Relaxed structures: P-6m2 NbN(10-10) on P-62m TaN(11-20)

3 cells of NbN(10-10) on 1 of TaN(11-20), with [0001] along [0001]; the film is strained by +1.7% and +1.1% in the plane and −0.6% along its normal. The learned potential PET-MAD placed the film on the substrate, for up to three pairs of terminations. DFT then relaxed up to 6 Å on each side of the interface, with the rest of the substrate held and the rest of the film rigid, and the same atoms of each slab alone.

The interface (30 N, 15 Nb and 15 Ta atoms), relaxed in r2SCAN+rVV10:
60
Lattice="2.905 0 0 0 8.9941 0 0 0 38.4" pbc="T T F"
Ta 0.001 0.013 7.404
N 0.002 4.512 7.659
Ta 1.455 2.999 7.758
Ta 1.452 6.022 7.75
N 0.003 1.608 8.598
N 0 7.407 8.594
Ta 0 4.498 10.035
Ta 1.455 1.494 10.197
Ta 1.454 7.506 10.197
N 0.001 0.003 10.76
N 0.001 2.785 11.144
N 0.002 6.211 11.141
Ta 0 0 12.758
Ta 1.452 2.998 12.758
Ta 1.452 5.996 12.758
N 0 4.497 13.315
N 0 1.766 13.778
N 0 7.228 13.778
Ta 1.452 1.504 15.357
Ta 0 4.495 15.36
Ta 1.452 7.487 15.357
N 0 8.992 15.914
N 0 2.739 16.357
N 2.905 6.251 16.356
Ta 1.452 2.999 18.029
Ta 1.452 5.99 18.028
Ta 0 8.992 17.975
N 2.904 4.494 18.52
N 2.904 1.764 18.743
N 2.904 7.225 18.742
N 1.451 8.991 20.087
N 1.452 3.048 20.292
N 1.452 5.94 20.292
Nb 2.904 1.512 20.835
Nb 2.904 7.476 20.835
Nb 2.904 4.494 20.886
N 1.451 1.484 22.584
N 1.451 4.494 22.627
N 1.451 7.503 22.584
Nb 2.904 2.987 23.435
Nb 2.904 6 23.435
Nb 2.904 8.99 23.421
N 1.451 2.994 25.127
N 1.451 5.992 25.127
N 1.451 8.99 25.127
Nb 2.904 1.495 25.969
Nb 2.904 4.493 25.969
Nb 2.904 7.491 25.969
N 1.448 1.494 27.663
N 1.448 4.492 27.663
N 1.448 7.49 27.663
Nb 2.903 2.993 28.514
Nb 2.903 5.991 28.514
Nb 2.903 8.989 28.514
N 1.449 2.99 30.203
N 1.449 5.988 30.203
N 1.449 8.986 30.203
Nb 2.903 1.493 30.997
Nb 2.903 4.491 30.997
Nb 2.903 7.489 30.997

The strained slab of P-6m2 NbN(10-10) alone (15 N and 15 Nb atoms), relaxed in r2SCAN+rVV10:
30
Lattice="2.905 0 0 0 8.9941 0 0 0 24" pbc="T T F"
N 1.448 2.992 6.665
N 1.448 5.99 6.665
N 1.448 8.988 6.665
Nb 2.9 1.493 7.238
Nb 2.9 4.491 7.238
Nb 2.9 7.489 7.238
N 1.448 1.493 9
N 1.448 4.491 9
N 1.448 7.489 9
Nb 2.9 2.992 9.823
Nb 2.9 5.99 9.823
Nb 2.9 8.988 9.823
N 1.448 2.992 11.521
N 1.448 5.99 11.521
N 1.448 8.988 11.521
Nb 2.9 1.493 12.363
Nb 2.9 4.491 12.363
Nb 2.9 7.489 12.363
N 1.445 1.492 14.057
N 1.445 4.49 14.057
N 1.445 7.488 14.057
Nb 2.899 2.991 14.908
Nb 2.899 5.989 14.908
Nb 2.899 8.987 14.908
N 1.446 2.988 16.597
N 1.446 5.986 16.597
N 1.446 8.984 16.597
Nb 2.9 1.491 17.392
Nb 2.9 4.489 17.392
Nb 2.9 7.487 17.392
